Relaxed structures from a DFT study of the aqueous cleavage of the Si-N bond of Si(OH)2-NH in the ring Si(OH)2NH(SiH2NH)2 (a cluster model of silicon nitride) by HF2⁻; 3 further explicit waters

They can include metastable forms and fragments. Learned potentials proposed many of the starting structures.

The reactants' complex (2 F, 16 H, 3 N, 5 O and 3 Si atoms, charge -1, singlet), relaxed in B3LYP-D4 in a continuum of water:
29
pbc="F F F"
O -0.171 -0.43 -1.665
Si 0.254 0.901 -0.769
O 1.565 1.529 -1.528
N 0.48 0.406 0.855
Si -0.236 1.135 2.247
N -1.823 1.695 1.835
Si -2.278 2.377 0.32
N -0.918 2.156 -0.724
F 1.443 -2.414 1.253
F -0.735 -3.082 1.437
O -2.148 -1.806 -0.435
O 3.62 -0.227 -1.88
O 1.917 -2.305 -1.4
H -0.919 -0.954 -1.27
H 2.332 0.927 -1.705
H 0.902 -0.518 1.003
H -0.336 0.136 3.338
H 0.6 2.267 2.734
H -2.565 1.525 2.516
H -3.526 1.711 -0.147
H -2.568 3.835 0.361
H -0.831 2.853 -1.466
H 0.334 -2.764 1.358
H -2.732 -1.173 0.01
H -1.67 -2.271 0.294
H 3.937 -0.295 -2.794
H 3.101 -1.058 -1.723
H 1.143 -1.745 -1.629
H 1.829 -2.413 -0.425

The products' complex (2 F, 16 H, 3 N, 5 O and 3 Si atoms, charge -1, singlet), relaxed in B3LYP-D4 in a continuum of water:
29
pbc="F F F"
O -1.833 0.132 1.95
Si -1.634 -1.335 1.281
O -0.122 -1.904 1.455
N -2.092 -1.467 -0.354
Si -1.147 -1.201 -1.783
N 0.042 0.007 -1.482
Si 1.687 0.064 -1.968
N 2.735 0.054 -0.579
F -2.646 -2.273 2.135
F -0.867 1.987 0.534
O 1.594 1.69 1.446
O -2.745 2.395 -1.257
O 1.411 -0.454 3.08
H -1.469 0.91 1.414
H 0.485 -1.415 2.08
H -3.099 -1.516 -0.52
H -0.411 -2.406 -2.242
H -2.134 -0.845 -2.836
H -0.271 0.786 -0.885
H 2.035 1.32 -2.678
H 1.889 -1.085 -2.889
H 2.766 -0.809 -0.032
H 3.693 0.375 -0.735
H 0.673 1.852 1.116
H 2.03 1.187 0.711
H -2.363 2.106 -2.099
H -2.023 2.254 -0.592
H 2.314 -0.785 3.196
H 1.503 0.376 2.534

An intermediate (2 F, 16 H, 3 N, 5 O and 3 Si atoms, charge -1, singlet), relaxed in B3LYP-D4 in a continuum of water:
29
pbc="F F F"
O -0.287 -2.196 0.994
Si -1.317 -0.875 0.81
O -1.122 0.457 1.777
N 0.164 -0.159 -0.423
Si -0.298 0.969 -1.735
N -1.275 0.055 -2.8
Si -2.485 -1.025 -2.203
N -2.475 -0.848 -0.49
F 1.154 1.674 1.469
F -2.465 -1.534 1.896
O 2.508 -2.214 1.227
O 3.056 0.235 2.465
O 1.803 3.677 -0.068
H -0.64 -2.867 1.596
H 1.534 2.922 0.521
H 0.667 -0.962 -0.816
H -0.981 2.09 -1.06
H 0.903 1.449 -2.451
H -0.988 -0.008 -3.778
H -2.179 -2.399 -2.688
H -3.856 -0.696 -2.67
H -0.298 1 1.676
H -3.414 -0.985 -0.111
H 2.723 -1.355 1.657
H 1.53 -2.207 1.142
H 3.894 0.618 2.167
H 2.348 0.829 2.087
H 0.969 4.039 -0.4
H 0.829 0.317 0.21

An intermediate (2 F, 16 H, 3 N, 5 O and 3 Si atoms, charge -1, singlet), relaxed in B3LYP-D4 in a continuum of water:
29
pbc="F F F"
O 0.647 -2.005 -0.592
Si 0.672 -0.583 -1.49
O 1.968 0.476 -1.307
N -0.693 -0.162 -2.477
Si -2.062 0.885 -2.443
N -2.635 0.897 -0.811
Si -1.841 0.056 0.449
N -0.091 0.292 0.112
F 1.444 -1.382 -2.806
F 1.213 -0.086 2.6
O 0.473 -2.571 2.161
O 0.033 2.06 3.477
O 3.353 0.496 1.174
H 0.999 -2.767 -1.075
H 2.647 0.366 -1.99
H -0.606 -0.606 -3.393
H -3.055 0.349 -3.411
H -1.771 2.286 -2.855
H -3.349 1.579 -0.552
H -2.186 0.655 1.756
H -2.059 -1.402 0.473
H 0.079 1.301 0.018
H 0.467 1.227 3.143
H 0.758 -1.666 2.444
H 0.488 -2.491 1.185
H 0.47 0.028 0.949
H -0.894 1.976 3.208
H 2.59 0.277 1.767
H 2.943 0.515 0.285
